Relaxed structures from a DFT study of HCl adsorbed on fluorinated bixbyite Y2O3(111), with 9.3 F per nm²

They can include metastable forms and reference structures, such as a clean host or a free molecule. Learned potentials proposed many of the starting structures, and made any amorphous part.

A slab (ClF18HO63Y48), relaxed in r2SCAN+rVV10 with the first 40 atoms held:
131
Lattice="14.9658 0 0 -7.4829 12.9608 0 0 0 25" pbc="T T F"
O -0.028 6.558 5
O -1.793 9.699 5
O 1.81 9.658 5.001
O 3.585 6.307 5.317
O -3.818 6.697 5.316
O 0.222 12.912 5.317
O 9.199 3.11 5.449
O 7.665 6.412 5.45
O 10.955 0.029 5.457
O 5.573 3.434 5.451
O 2.027 3.454 5.459
O 9.457 9.473 5.458
Y 7.277 2.026 5.811
Y 9.565 5.29 5.811
Y 5.596 5.64 5.811
Y -0.003 8.639 5.75
Y -1.866 5.791 5.893
Y 3.393 8.45 5.894
Y -1.538 11.675 5.894
Y 11.103 2.109 6.04
Y 3.754 2.286 6.041
Y 1.62 5.535 6.039
Y 7.582 8.562 6.041
Y -3.504 8.785 6.039
Y 1.873 11.597 6.039
Y 0.318 2.337 6.259
Y -5.621 11.512 6.259
Y 5.294 12.068 6.259
O 1.976 0.774 6.368
O 13.301 1.325 6.368
O 7.161 10.857 6.368
O 5.379 0.816 6.641
O 11.563 4.25 6.64
O 5.496 7.889 6.642
O -0.355 4.382 6.806
O 3.86 10.463 6.805
O -3.515 11.072 6.805
O -1.696 7.598 7.076
O 1.743 7.694 7.076
O -0.058 10.624 7.076
O 7.563 2.276 7.992
O 5.688 5.31 7.969
O 9.236 5.386 7.988
O 11.046 1.883 8.208
O 3.571 2.447 8.209
O 7.803 8.624 8.207
O 1.979 5.154 8.343
O 0.316 2.218 8.422
O -4.026 8.645 8.35
O -5.744 11.549 8.416
O 2.046 12.115 8.351
O 5.402 12.134 8.42
Y 2.059 0.86 8.832
Y 13.177 1.357 8.846
Y 11.038 4.168 8.834
Y 5.823 7.451 8.818
Y 5.577 1.323 8.908
Y 7.201 10.742 8.856
Y 0.003 4.376 9.002
Y -3.708 10.755 8.995
Y 3.692 10.782 8.99
Y 3.943 4.467 9.115
Y 9.369 7.298 9.126
Y 9.113 1.173 9.15
Y 7.493 4.316 9.166
Y 1.856 7.292 9.188
Y -2.1 7.704 9.199
Y 0.245 10.931 9.206
O -3.525 12.887 9.591
F 14.957 0.006 9.695
O -1.971 3.466 9.684
O -0.198 6.563 9.683
O 1.918 9.525 9.703
O 5.454 9.509 9.667
O -1.705 9.854 9.722
O 7.235 0.041 9.753
O 11.294 6.217 9.842
O 3.919 6.672 9.817
O 5.685 3.299 9.891
O 7.431 6.431 9.945
O 9.356 3.275 9.983
O 12.916 0.998 11.132
O 1.911 1.205 11.121
O 7.584 10.688 11.161
O 0.185 4.286 11.281
O -3.945 10.669 11.291
O 3.764 11.038 11.275
O 3.554 4.273 11.352
O 9.389 7.715 11.376
O 9.406 0.889 11.487
O 5.489 1.163 11.511
O 1.825 7.44 11.498
O -1.958 7.659 11.515
O 7.49 4.321 11.637
F 5.671 7.569 11.607
O 0.168 10.889 11.579
F 11.191 4.267 11.702
Y 3.69 0.009 11.79
Y 5.624 9.829 11.821
Y 0.017 0.129 11.911
Y -1.716 3.158 11.902
Y -0.075 6.463 11.931
Y 1.934 9.638 11.934
Y 7.29 0.072 12.01
Y 5.526 3.26 12.038
Y 3.655 6.396 12.007
Y -3.741 6.56 12.029
Y -1.828 9.797 11.952
Y 9.273 3.142 12.114
Y 7.562 6.442 12.078
Y 11.299 0.024 12.247
Y 9.312 9.757 12.247
Y 1.76 3.146 12.316
O -0.087 2.05 12.893
F -1.837 5.316 12.931
F 3.83 8.697 12.877
F -2.082 11.842 12.917
F 0.008 8.641 13.004
F 5.778 11.875 12.999
F -5.709 12.002 13.006
F 7.466 2.148 13.081
F 11.299 2.147 13.127
F 5.495 5.461 13.065
F 9.422 5.512 13.107
F 7.421 8.7 13.115
F 3.609 2.128 13.178
F 1.852 5.338 13.212
F -3.827 8.666 13.222
F 2.579 11.418 13.594
H 1.644 11.867 14.224
Cl 0.453 12.517 14.783

A slab (ClF18HO63Y48), relaxed in r2SCAN+rVV10 with the first 40 atoms held:
131
Lattice="14.9658 0 0 -7.4829 12.9608 0 0 0 25" pbc="T T F"
O -0.028 6.558 5
O -1.793 9.699 5
O 1.81 9.658 5.001
O 3.585 6.307 5.317
O -3.818 6.697 5.316
O 0.222 12.912 5.317
O 9.199 3.11 5.449
O 7.665 6.412 5.45
O 10.955 0.029 5.457
O 5.573 3.434 5.451
O 2.027 3.454 5.459
O 9.457 9.473 5.458
Y 7.277 2.026 5.811
Y 9.565 5.29 5.811
Y 5.596 5.64 5.811
Y -0.003 8.639 5.75
Y -1.866 5.791 5.893
Y 3.393 8.45 5.894
Y -1.538 11.675 5.894
Y 11.103 2.109 6.04
Y 3.754 2.286 6.041
Y 1.62 5.535 6.039
Y 7.582 8.562 6.041
Y -3.504 8.785 6.039
Y 1.873 11.597 6.039
Y 0.318 2.337 6.259
Y -5.621 11.512 6.259
Y 5.294 12.068 6.259
O 1.976 0.774 6.368
O 13.301 1.325 6.368
O 7.161 10.857 6.368
O 5.379 0.816 6.641
O 11.563 4.25 6.64
O 5.496 7.889 6.642
O -0.355 4.382 6.806
O 3.86 10.463 6.805
O -3.515 11.072 6.805
O -1.696 7.598 7.076
O 1.743 7.694 7.076
O -0.058 10.624 7.076
O 7.544 2.284 7.98
O 5.683 5.304 7.974
O 9.218 5.391 7.979
O 11.051 1.892 8.204
O 3.582 2.445 8.211
O 7.792 8.605 8.221
O 1.979 5.156 8.345
O 2.043 12.116 8.339
O 0.328 2.216 8.428
O -4.047 8.65 8.361
O -5.734 11.561 8.425
O 5.407 12.132 8.42
Y 11.036 4.175 8.83
Y 5.829 7.443 8.834
Y 2.071 0.863 8.862
Y 5.595 1.33 8.886
Y 13.181 1.354 8.858
Y 7.202 10.743 8.859
Y 0 4.379 9.001
Y -3.707 10.764 9.007
Y 3.692 10.786 8.993
Y 9.124 1.185 9.116
Y 7.473 4.291 9.143
Y 3.936 4.466 9.126
Y 9.358 7.287 9.144
Y 1.846 7.306 9.19
Y -2.11 7.7 9.194
Y 0.232 10.925 9.189
F -0.002 0.003 9.702
O -1.973 3.464 9.676
O -0.201 6.564 9.68
O 1.918 9.542 9.699
O 5.457 9.512 9.658
O -1.73 9.845 9.688
O -3.472 12.914 9.653
O 7.245 0.047 9.77
O 11.284 6.217 9.838
O 3.911 6.681 9.816
O 5.67 3.281 9.925
O 9.332 3.321 9.963
O 7.422 6.356 9.998
O 12.919 0.989 11.134
O 1.932 1.19 11.136
O 7.589 10.685 11.166
O 9.476 0.938 11.339
O 0.169 4.285 11.278
O -3.927 10.688 11.317
O 3.773 11.012 11.297
O 3.52 4.293 11.361
O 9.377 7.708 11.384
O 1.805 7.475 11.498
O -1.96 7.652 11.505
O 0.101 10.828 11.495
F 5.682 7.586 11.581
F 11.21 4.263 11.676
O 5.65 1.17 11.759
O 7.469 4.18 11.849
Y 5.631 9.823 11.821
Y 3.766 0.031 11.851
Y 0.021 0.118 11.919
Y -1.719 3.141 11.896
Y -0.08 6.469 11.934
Y 1.911 9.694 11.945
Y -1.85 9.787 11.939
Y 3.629 6.437 12.002
Y -3.742 6.561 12.028
Y -0.018 12.944 12.003
Y 9.343 3.122 12.102
Y 5.429 3.29 12.104
Y 7.546 6.385 12.127
Y 11.247 0.006 12.257
Y 1.729 3.147 12.315
Y 9.313 9.752 12.251
O -0.092 2.043 12.897
F -1.844 5.316 12.932
F 3.817 8.715 12.895
F 5.464 5.542 13.029
F -0.012 8.657 13.027
F -1.985 11.794 12.996
F 5.764 11.865 13.012
F -5.693 11.998 13.017
F 11.312 2.141 13.125
F 9.452 5.509 13.096
F 7.427 8.679 13.124
F 3.547 2.101 13.158
F 1.817 5.36 13.203
F -3.828 8.656 13.22
F 2.007 11.803 13.203
F 8.107 1.721 13.488
H 7.176 2.315 14.342
Cl 6.16 2.995 14.97

A slab (ClF18HO63Y48), relaxed in r2SCAN+rVV10 with the first 40 atoms held:
131
Lattice="14.9658 0 0 -7.4829 12.9608 0 0 0 25" pbc="T T F"
O -0.028 6.558 5
O -1.793 9.699 5
O 1.81 9.658 5.001
O 3.585 6.307 5.317
O -3.818 6.697 5.316
O 0.222 12.912 5.317
O 9.199 3.11 5.449
O 7.665 6.412 5.45
O 10.955 0.029 5.457
O 5.573 3.434 5.451
O 2.027 3.454 5.459
O 9.457 9.473 5.458
Y 7.277 2.026 5.811
Y 9.565 5.29 5.811
Y 5.596 5.64 5.811
Y -0.003 8.639 5.75
Y -1.866 5.791 5.893
Y 3.393 8.45 5.894
Y -1.538 11.675 5.894
Y 11.103 2.109 6.04
Y 3.754 2.286 6.041
Y 1.62 5.535 6.039
Y 7.582 8.562 6.041
Y -3.504 8.785 6.039
Y 1.873 11.597 6.039
Y 0.318 2.337 6.259
Y -5.621 11.512 6.259
Y 5.294 12.068 6.259
O 1.976 0.774 6.368
O 13.301 1.325 6.368
O 7.161 10.857 6.368
O 5.379 0.816 6.641
O 11.563 4.25 6.64
O 5.496 7.889 6.642
O -0.355 4.382 6.806
O 3.86 10.463 6.805
O -3.515 11.072 6.805
O -1.696 7.598 7.076
O 1.743 7.694 7.076
O -0.058 10.624 7.076
O 7.542 2.292 7.984
O 5.669 5.31 7.973
O 9.227 5.401 7.978
O 11.058 1.895 8.201
O 3.567 2.448 8.219
O 7.796 8.621 8.209
O 2.056 12.118 8.329
O 0.315 2.213 8.426
O 1.978 5.155 8.354
O -4.034 8.647 8.354
O -5.743 11.55 8.419
O 5.404 12.136 8.418
Y 13.175 1.358 8.846
Y 11.031 4.186 8.822
Y 5.816 7.448 8.821
Y 7.196 10.736 8.836
Y 2.058 0.868 8.859
Y 5.586 1.321 8.922
Y 0.022 4.36 9.026
Y -3.71 10.759 8.998
Y 3.69 10.787 8.989
Y 9.123 1.188 9.103
Y 3.933 4.466 9.141
Y 9.363 7.302 9.131
Y 7.481 4.317 9.152
Y 1.85 7.305 9.197
Y -2.099 7.695 9.2
Y 0.24 10.916 9.182
O -3.532 12.903 9.618
O 7.268 0.03 9.724
O -1.978 3.48 9.677
O -0.193 6.532 9.711
O 1.924 9.546 9.691
O 5.459 9.512 9.665
O -1.727 9.843 9.689
F 7.479 12.955 9.668
O 11.287 6.224 9.84
O 3.911 6.673 9.825
O 5.674 3.302 9.902
O 9.342 3.311 9.947
O 7.421 6.418 9.958
O 12.947 1.008 11.131
O 1.863 1.192 11.207
O 7.579 10.721 11.169
O -3.927 10.686 11.315
O 3.772 11.028 11.286
O 9.451 0.947 11.357
O 0.17 4.196 11.356
O 3.554 4.274 11.408
O 9.382 7.725 11.373
O 5.595 1.131 11.489
O 1.818 7.505 11.478
O -1.955 7.662 11.514
O 0.102 10.844 11.496
F 5.666 7.584 11.607
O 7.485 4.284 11.678
F 11.186 4.269 11.665
Y 3.741 0.034 11.821
Y 5.613 9.826 11.822
Y 0.018 0.017 11.863
Y -1.783 3.178 11.862
Y 1.909 9.706 11.945
Y -1.839 9.799 11.936
Y 7.415 0.02 11.954
Y 5.536 3.231 12.046
Y 3.643 6.438 12.019
Y -0.052 6.468 11.958
Y -3.741 6.572 12.028
Y 9.282 3.134 12.084
Y 7.551 6.427 12.089
Y 11.239 0.016 12.252
Y 9.323 9.754 12.261
Y 1.839 3.202 12.473
F -1.867 5.321 12.905
F 3.818 8.738 12.899
F 5.511 5.486 13.045
F -0.004 8.662 13.022
F -1.988 11.852 12.964
F 5.748 11.858 13.002
F -5.72 11.969 13.023
O -0.278 1.913 13.069
F 3.745 2.055 13.074
F 11.272 2.155 13.107
F 1.835 5.498 13.115
F 9.43 5.515 13.088
F 7.422 8.707 13.105
F 7.613 2.005 13.152
F -3.842 8.658 13.228
F 2.036 11.822 13.218
H -0.009 2.096 13.994
Cl 1.509 3.091 15.08
